Relaxed structures from a DFT study of SiCl3CH2CHCH2 adsorbed on Si-terminated NiSi2(111)

They can include metastable forms and reference structures, such as a clean host or a free molecule. Learned potentials proposed many of the starting structures, and made any amorphous part.

A slab (C3Cl3H5Ni36Si73), relaxed in rev-vdW-DF2 with the first 54 atoms held:
120
Lattice="11.5344 0 0 -5.7672 9.9891 0 0 0 30" pbc="T T F"
Si 0 2.22 6
Si 3.845 2.22 6
Si 7.69 2.22 6
Si -1.922 5.55 6
Si 1.922 5.55 6
Si 5.767 5.55 6
Si -3.845 8.879 6
Si 0 8.879 6
Si 3.845 8.879 6
Ni 1.922 1.11 6.785
Ni 5.767 1.11 6.785
Ni 9.612 1.11 6.785
Ni 0 4.44 6.785
Ni 3.845 4.44 6.785
Ni 7.69 4.44 6.785
Ni -1.922 7.769 6.785
Ni 1.922 7.769 6.785
Ni 5.767 7.769 6.785
Si 0 0 7.57
Si 3.845 0 7.57
Si 7.69 0 7.57
Si -1.922 3.33 7.57
Si 1.922 3.33 7.57
Si 5.767 3.33 7.57
Si -3.845 6.659 7.57
Si 0 6.659 7.57
Si 3.845 6.659 7.57
Si 1.922 1.11 9.139
Si 5.767 1.11 9.139
Si 9.612 1.11 9.139
Si 0 4.44 9.139
Si 3.845 4.44 9.139
Si 7.69 4.44 9.139
Si -1.922 7.769 9.139
Si 1.922 7.769 9.139
Si 5.767 7.769 9.139
Ni 0 0 9.924
Ni 3.845 0 9.924
Ni 7.69 0 9.924
Ni -1.922 3.33 9.924
Ni 1.922 3.33 9.924
Ni 5.767 3.33 9.924
Ni -3.845 6.659 9.924
Ni 0 6.659 9.924
Ni 3.845 6.659 9.924
Si 0 2.22 10.709
Si 3.845 2.22 10.709
Si 7.69 2.22 10.709
Si -1.922 5.55 10.709
Si 1.922 5.55 10.709
Si 5.767 5.55 10.709
Si -3.845 8.879 10.709
Si 0 8.879 10.709
Si 3.845 8.879 10.709
Si -1.884 3.321 12.275
Si 1.958 3.333 12.271
Si 5.799 3.31 12.269
Si -3.815 6.642 12.281
Si 0.026 6.647 12.28
Si 3.863 6.624 12.269
Si -5.73 9.968 12.276
Si -1.893 9.974 12.282
Si 1.95 9.959 12.275
Ni 0.057 2.222 13.041
Ni 3.874 8.824 13.033
Ni 3.879 2.216 13.054
Ni 7.721 2.201 13.054
Ni -1.89 5.53 13.064
Ni 1.936 5.544 13.104
Ni 5.791 5.519 13.054
Ni -3.813 8.861 13.064
Ni 0.035 8.863 13.067
Si 9.663 1.076 13.709
Si 5.795 1.093 13.84
Si 7.721 4.423 13.841
Si 5.803 7.734 13.849
Si 1.968 1.097 13.851
Si 0.02 4.42 13.907
Si 3.865 4.429 13.869
Si -1.883 7.749 13.868
Si 1.95 7.765 13.912
Si 0.086 2.208 15.443
Si 3.907 2.214 15.437
Si 7.779 2.166 15.432
Si 5.812 5.495 15.437
Si 3.908 8.803 15.431
Si -3.796 8.853 15.45
Si -1.884 5.528 15.474
Si 1.922 5.555 15.498
Si 0.049 8.865 15.486
Ni 9.763 1.013 15.913
Ni 5.83 1.103 16.13
Ni 7.736 4.391 16.133
Ni 2.01 1.094 16.158
Ni -0.006 4.4 16.237
Ni 3.856 4.436 16.178
Ni 5.835 7.695 16.157
Ni -1.879 7.75 16.169
Ni 1.964 7.803 16.244
Si 1.943 3.302 16.901
Si 5.804 3.312 16.888
Si -3.789 6.599 16.893
Si 0.034 6.641 16.945
Si 3.886 6.66 16.896
Si -5.709 9.948 16.854
Si -1.849 9.981 16.881
Si 7.852 0.148 16.991
Si 9.573 3.13 16.956
C 8.277 1.011 18.735
C 9.227 2.267 18.666
H 10.238 1.968 18.996
H 7.292 1.358 19.091
H 3.899 9.381 19.241
H 8.863 3.02 19.387
C 3.098 9.971 19.725
Cl 0 8.935 19.795
Cl 2.517 6.826 20.388
H 9.35 0.513 20.565
Si 1.909 8.784 20.558
Cl 1.786 9.222 22.563

A slab (C3Cl3H5Ni36Si73), relaxed in rev-vdW-DF2 with the first 54 atoms held:
120
Lattice="11.5344 0 0 -5.7672 9.9891 0 0 0 30" pbc="T T F"
Si 0 2.22 6
Si 3.845 2.22 6
Si 7.69 2.22 6
Si -1.922 5.55 6
Si 1.922 5.55 6
Si 5.767 5.55 6
Si -3.845 8.879 6
Si 0 8.879 6
Si 3.845 8.879 6
Ni 1.922 1.11 6.785
Ni 5.767 1.11 6.785
Ni 9.612 1.11 6.785
Ni 0 4.44 6.785
Ni 3.845 4.44 6.785
Ni 7.69 4.44 6.785
Ni -1.922 7.769 6.785
Ni 1.922 7.769 6.785
Ni 5.767 7.769 6.785
Si 0 0 7.57
Si 3.845 0 7.57
Si 7.69 0 7.57
Si -1.922 3.33 7.57
Si 1.922 3.33 7.57
Si 5.767 3.33 7.57
Si -3.845 6.659 7.57
Si 0 6.659 7.57
Si 3.845 6.659 7.57
Si 1.922 1.11 9.139
Si 5.767 1.11 9.139
Si 9.612 1.11 9.139
Si 0 4.44 9.139
Si 3.845 4.44 9.139
Si 7.69 4.44 9.139
Si -1.922 7.769 9.139
Si 1.922 7.769 9.139
Si 5.767 7.769 9.139
Ni 0 0 9.924
Ni 3.845 0 9.924
Ni 7.69 0 9.924
Ni -1.922 3.33 9.924
Ni 1.922 3.33 9.924
Ni 5.767 3.33 9.924
Ni -3.845 6.659 9.924
Ni 0 6.659 9.924
Ni 3.845 6.659 9.924
Si 0 2.22 10.709
Si 3.845 2.22 10.709
Si 7.69 2.22 10.709
Si -1.922 5.55 10.709
Si 1.922 5.55 10.709
Si 5.767 5.55 10.709
Si -3.845 8.879 10.709
Si 0 8.879 10.709
Si 3.845 8.879 10.709
Si -1.885 3.308 12.276
Si 1.952 3.314 12.282
Si 5.795 3.3 12.275
Si 3.877 6.64 12.269
Si -3.807 6.651 12.275
Si 0.036 6.662 12.271
Si -5.738 9.972 12.281
Si -1.897 9.976 12.28
Si 1.94 9.954 12.269
Ni 7.719 2.165 13.033
Ni -1.865 5.551 13.041
Ni 0.032 2.202 13.064
Ni 3.88 2.204 13.067
Ni 1.957 5.546 13.054
Ni 5.799 5.531 13.055
Ni 3.869 8.849 13.054
Ni -3.812 8.86 13.064
Ni 0.013 8.873 13.104
Si 7.741 4.406 13.709
Si 9.648 1.074 13.849
Si 3.873 4.423 13.84
Si 5.799 7.752 13.841
Si 1.962 1.089 13.868
Si 5.795 1.105 13.911
Si 0.045 4.427 13.851
Si -1.903 7.75 13.907
Si 1.942 7.759 13.869
Si 7.753 2.143 15.431
Si 0.05 2.193 15.45
Si -1.836 5.537 15.443
Si 1.986 5.543 15.437
Si 5.857 5.495 15.432
Si 3.89 8.825 15.437
Si 3.894 2.205 15.486
Si -3.806 8.857 15.474
Si 0 8.884 15.498
Ni 7.841 4.342 15.912
Ni 3.908 4.432 16.13
Ni 5.814 7.719 16.134
Ni 9.681 1.035 16.157
Ni 1.966 1.091 16.169
Ni 5.809 1.143 16.243
Ni 0.088 4.423 16.158
Ni -1.928 7.729 16.237
Ni 1.934 7.765 16.178
Si 7.732 0 16.895
Si -1.864 3.288 16.854
Si 1.996 3.321 16.881
Si 0.021 6.631 16.901
Si 3.882 6.641 16.888
Si -5.711 9.929 16.893
Si -1.888 9.97 16.944
Si 5.929 3.476 16.99
Si 7.651 6.459 16.957
C 6.357 4.335 18.735
C 7.306 5.592 18.666
H 8.318 5.293 18.995
H 5.373 4.681 19.094
H 7.747 2.714 19.232
H 6.942 6.344 19.389
C 6.948 3.304 19.721
Cl 3.849 2.269 19.795
Cl 6.366 0.158 20.383
Si 5.759 2.116 20.555
H 7.436 3.831 20.561
Cl 5.64 2.553 22.56

A slab (C3Cl3H5Ni36Si73), relaxed in rev-vdW-DF2 with the first 54 atoms held:
120
Lattice="11.5344 0 0 -5.7672 9.9891 0 0 0 30" pbc="T T F"
Si 0 2.22 6
Si 3.845 2.22 6
Si 7.69 2.22 6
Si -1.922 5.55 6
Si 1.922 5.55 6
Si 5.767 5.55 6
Si -3.845 8.879 6
Si 0 8.879 6
Si 3.845 8.879 6
Ni 1.922 1.11 6.785
Ni 5.767 1.11 6.785
Ni 9.612 1.11 6.785
Ni 0 4.44 6.785
Ni 3.845 4.44 6.785
Ni 7.69 4.44 6.785
Ni -1.922 7.769 6.785
Ni 1.922 7.769 6.785
Ni 5.767 7.769 6.785
Si 0 0 7.57
Si 3.845 0 7.57
Si 7.69 0 7.57
Si -1.922 3.33 7.57
Si 1.922 3.33 7.57
Si 5.767 3.33 7.57
Si -3.845 6.659 7.57
Si 0 6.659 7.57
Si 3.845 6.659 7.57
Si 1.922 1.11 9.139
Si 5.767 1.11 9.139
Si 9.612 1.11 9.139
Si 0 4.44 9.139
Si 3.845 4.44 9.139
Si 7.69 4.44 9.139
Si -1.922 7.769 9.139
Si 1.922 7.769 9.139
Si 5.767 7.769 9.139
Ni 0 0 9.924
Ni 3.845 0 9.924
Ni 7.69 0 9.924
Ni -1.922 3.33 9.924
Ni 1.922 3.33 9.924
Ni 5.767 3.33 9.924
Ni -3.845 6.659 9.924
Ni 0 6.659 9.924
Ni 3.845 6.659 9.924
Si 0 2.22 10.709
Si 3.845 2.22 10.709
Si 7.69 2.22 10.709
Si -1.922 5.55 10.709
Si 1.922 5.55 10.709
Si 5.767 5.55 10.709
Si -3.845 8.879 10.709
Si 0 8.879 10.709
Si 3.845 8.879 10.709
Si -1.885 3.298 12.275
Si 1.958 3.313 12.281
Si 5.794 3.307 12.277
Si 0.032 6.641 12.269
Si -3.822 6.652 12.274
Si 3.87 6.662 12.269
Si -5.725 9.976 12.28
Si -1.887 9.971 12.282
Si 1.971 9.954 12.271
Ni 7.73 2.165 13.04
Ni 5.772 5.551 13.036
Ni 0.036 2.203 13.065
Ni 3.881 2.201 13.065
Ni -1.886 5.531 13.052
Ni 1.953 5.545 13.053
Ni -3.808 8.857 13.069
Ni 0.048 8.85 13.054
Ni 3.906 8.871 13.106
Si 7.706 4.41 13.7
Si 0.042 4.42 13.838
Si -1.878 7.752 13.838
Si 1.958 1.087 13.869
Si 5.805 1.075 13.855
Si 9.66 1.103 13.908
Si 3.867 4.426 13.85
Si 5.824 7.746 13.914
Si 1.976 7.758 13.868
Si 7.745 2.144 15.445
Si -1.902 5.495 15.424
Si 1.964 5.538 15.436
Si 5.777 5.534 15.437
Si 0.071 8.827 15.437
Si 0.072 2.195 15.476
Si 3.909 2.188 15.454
Si -3.772 8.848 15.481
Si 3.958 8.876 15.502
Ni 7.636 4.348 15.901
Ni 0.044 4.423 16.13
Ni -1.852 7.716 16.125
Ni 5.817 1.036 16.163
Ni 1.995 1.083 16.172
Ni 9.693 1.134 16.242
Ni 3.857 4.418 16.157
Ni 5.888 7.721 16.248
Ni 2.023 7.761 16.177
Si 1.948 3.311 16.89
Si 5.809 3.296 16.86
Si 0.073 6.635 16.88
Si 3.932 6.624 16.904
Si -1.865 9.923 16.894
Si -5.69 9.967 16.949
Si 1.994 9.985 16.902
Si -1.97 3.464 16.96
Si -3.694 6.44 16.958
C 8.976 4.212 18.661
C -3.155 5.663 18.703
H 8.205 3.493 18.991
H -2.356 6.35 19.032
H -1.728 4.142 19.385
H 6.365 5.113 19.362
C 7.196 5.775 19.677
H 6.79 6.804 19.677
Si 7.555 5.395 21.474
Cl 7.614 3.378 21.869
Cl -2.173 6.214 22.015
Cl 6.08 6.216 22.642

A slab (C3Cl3H5Ni36Si73), relaxed in rev-vdW-DF2 with the first 54 atoms held:
120
Lattice="11.5344 0 0 -5.7672 9.9891 0 0 0 30" pbc="T T F"
Si 0 2.22 6
Si 3.845 2.22 6
Si 7.69 2.22 6
Si -1.922 5.55 6
Si 1.922 5.55 6
Si 5.767 5.55 6
Si -3.845 8.879 6
Si 0 8.879 6
Si 3.845 8.879 6
Ni 1.922 1.11 6.785
Ni 5.767 1.11 6.785
Ni 9.612 1.11 6.785
Ni 0 4.44 6.785
Ni 3.845 4.44 6.785
Ni 7.69 4.44 6.785
Ni -1.922 7.769 6.785
Ni 1.922 7.769 6.785
Ni 5.767 7.769 6.785
Si 0 0 7.57
Si 3.845 0 7.57
Si 7.69 0 7.57
Si -1.922 3.33 7.57
Si 1.922 3.33 7.57
Si 5.767 3.33 7.57
Si -3.845 6.659 7.57
Si 0 6.659 7.57
Si 3.845 6.659 7.57
Si 1.922 1.11 9.139
Si 5.767 1.11 9.139
Si 9.612 1.11 9.139
Si 0 4.44 9.139
Si 3.845 4.44 9.139
Si 7.69 4.44 9.139
Si -1.922 7.769 9.139
Si 1.922 7.769 9.139
Si 5.767 7.769 9.139
Ni 0 0 9.924
Ni 3.845 0 9.924
Ni 7.69 0 9.924
Ni -1.922 3.33 9.924
Ni 1.922 3.33 9.924
Ni 5.767 3.33 9.924
Ni -3.845 6.659 9.924
Ni 0 6.659 9.924
Ni 3.845 6.659 9.924
Si 0 2.22 10.709
Si 3.845 2.22 10.709
Si 7.69 2.22 10.709
Si -1.922 5.55 10.709
Si 1.922 5.55 10.709
Si 5.767 5.55 10.709
Si -3.845 8.879 10.709
Si 0 8.879 10.709
Si 3.845 8.879 10.709
Si 0.037 0.007 12.27
Si -1.898 3.316 12.279
Si 1.941 3.297 12.269
Si 5.797 3.313 12.282
Si -3.816 6.644 12.282
Si 0.027 6.628 12.274
Si 3.883 6.639 12.277
Si -1.891 9.971 12.268
Si 1.961 9.981 12.275
Ni 1.951 5.496 13.037
Ni 3.905 8.884 13.039
Ni 0.015 2.219 13.106
Ni 3.869 2.19 13.054
Ni 7.722 2.199 13.067
Ni -1.889 5.531 13.065
Ni 5.799 5.531 13.066
Ni -3.812 8.877 13.052
Ni 0.03 8.86 13.051
Si 1.976 7.739 13.704
Si 5.798 1.092 13.841
Si -1.895 7.751 13.834
Si 1.942 1.101 13.867
Si 9.635 1.093 13.906
Si 0.028 4.44 13.918
Si 3.88 4.405 13.851
Si 7.729 4.418 13.871
Si 5.814 7.757 13.851
Si 3.889 2.167 15.437
Si 1.986 5.476 15.438
Si 0.089 8.821 15.425
Si -3.784 8.872 15.434
Si 3.94 8.87 15.438
Si 0.001 2.232 15.501
Si 7.729 2.194 15.479
Si -1.878 5.531 15.481
Si 5.818 5.522 15.454
Ni 2.082 7.677 15.906
Ni 5.812 1.054 16.133
Ni -1.864 7.756 16.119
Ni 1.933 1.108 16.174
Ni 9.612 1.075 16.235
Ni 3.912 4.366 16.159
Ni 7.731 4.415 16.174
Ni 5.859 7.751 16.16
Ni 0.04 4.481 16.255
Si 1.962 3.331 16.902
Si 5.82 3.265 16.893
Si -3.766 6.648 16.891
Si 3.905 6.621 16.858
Si 1.895 9.79 16.944
Si -5.746 9.96 16.9
Si -1.89 9.97 16.876
Si -1.887 3.316 16.951
Si 0.175 6.823 16.991
C 0.522 7.76 18.682
C 1.546 8.947 18.687
H 2.544 8.53 18.917
H -0.466 8.124 19.007
H 0.84 7.008 19.425
H 5.989 0.484 19.537
C 6.974 0.025 19.742
H 7.713 0.848 19.703
Si 1.207 9.443 21.524
Cl 2.787 8.165 21.844
Cl -0.526 8.467 22.043
Cl 7.177 1.078 22.762

A slab (C3Cl3H5Ni36Si73), relaxed in rev-vdW-DF2 with the first 54 atoms held:
120
Lattice="11.5344 0 0 -5.7672 9.9891 0 0 0 30" pbc="T T F"
Si 0 2.22 6
Si 3.845 2.22 6
Si 7.69 2.22 6
Si -1.922 5.55 6
Si 1.922 5.55 6
Si 5.767 5.55 6
Si -3.845 8.879 6
Si 0 8.879 6
Si 3.845 8.879 6
Ni 1.922 1.11 6.785
Ni 5.767 1.11 6.785
Ni 9.612 1.11 6.785
Ni 0 4.44 6.785
Ni 3.845 4.44 6.785
Ni 7.69 4.44 6.785
Ni -1.922 7.769 6.785
Ni 1.922 7.769 6.785
Ni 5.767 7.769 6.785
Si 0 0 7.57
Si 3.845 0 7.57
Si 7.69 0 7.57
Si -1.922 3.33 7.57
Si 1.922 3.33 7.57
Si 5.767 3.33 7.57
Si -3.845 6.659 7.57
Si 0 6.659 7.57
Si 3.845 6.659 7.57
Si 1.922 1.11 9.139
Si 5.767 1.11 9.139
Si 9.612 1.11 9.139
Si 0 4.44 9.139
Si 3.845 4.44 9.139
Si 7.69 4.44 9.139
Si -1.922 7.769 9.139
Si 1.922 7.769 9.139
Si 5.767 7.769 9.139
Ni 0 0 9.924
Ni 3.845 0 9.924
Ni 7.69 0 9.924
Ni -1.922 3.33 9.924
Ni 1.922 3.33 9.924
Ni 5.767 3.33 9.924
Ni -3.845 6.659 9.924
Ni 0 6.659 9.924
Ni 3.845 6.659 9.924
Si 0 2.22 10.709
Si 3.845 2.22 10.709
Si 7.69 2.22 10.709
Si -1.922 5.55 10.709
Si 1.922 5.55 10.709
Si 5.767 5.55 10.709
Si -3.845 8.879 10.709
Si 0 8.879 10.709
Si 3.845 8.879 10.709
Si -1.884 3.309 12.277
Si 1.951 3.314 12.282
Si 5.794 3.298 12.274
Si 3.876 6.641 12.268
Si -3.806 6.651 12.275
Si 0.037 6.666 12.27
Si -5.737 9.972 12.282
Si -1.898 9.975 12.279
Si 1.941 9.956 12.269
Ni 7.719 2.166 13.037
Ni -1.862 5.555 13.039
Ni 0.032 2.202 13.066
Ni 3.878 2.201 13.065
Ni 1.956 5.547 13.052
Ni 5.798 5.53 13.051
Ni 3.869 8.85 13.055
Ni -3.812 8.858 13.067
Ni 0.015 8.879 13.106
Si 7.743 4.409 13.704
Si 3.872 4.421 13.833
Si 5.798 7.751 13.841
Si 1.961 1.088 13.871
Si 5.795 1.11 13.918
Si 9.648 1.075 13.851
Si 0.046 4.427 13.851
Si -1.9 7.753 13.906
Si 1.942 7.76 13.867
Si 7.754 2.146 15.438
Si -1.828 5.54 15.438
Si 1.983 5.542 15.434
Si 5.856 5.492 15.425
Si 3.89 8.827 15.437
Si 0.05 2.193 15.454
Si 3.889 2.201 15.481
Si -3.805 8.854 15.479
Si 0.001 8.891 15.501
Ni 7.849 4.348 15.906
Ni 3.903 4.426 16.119
Ni 5.812 7.714 16.134
Ni 9.679 1.036 16.159
Ni 1.963 1.085 16.174
Ni 0.091 4.422 16.16
Ni -1.922 7.734 16.236
Ni 1.933 7.767 16.174
Ni 5.807 1.152 16.255
Si 7.729 0.002 16.902
Si -1.862 3.291 16.858
Si 2.001 3.318 16.891
Si 7.661 6.461 16.945
Si 0.022 6.63 16.9
Si 3.878 6.641 16.875
Si -5.714 9.925 16.893
Si 5.941 3.493 16.99
Si -1.887 9.976 16.951
C 6.287 4.43 18.68
C 7.313 5.615 18.688
H 8.311 5.195 18.914
H 5.299 4.796 19.004
H 6.601 3.678 19.426
H 5.992 7.14 19.544
C 6.976 6.68 19.747
H -3.818 7.501 19.71
Si 6.977 6.099 21.525
Cl 8.55 4.812 21.836
Cl 5.24 5.129 22.041
Cl -4.345 7.714 22.774
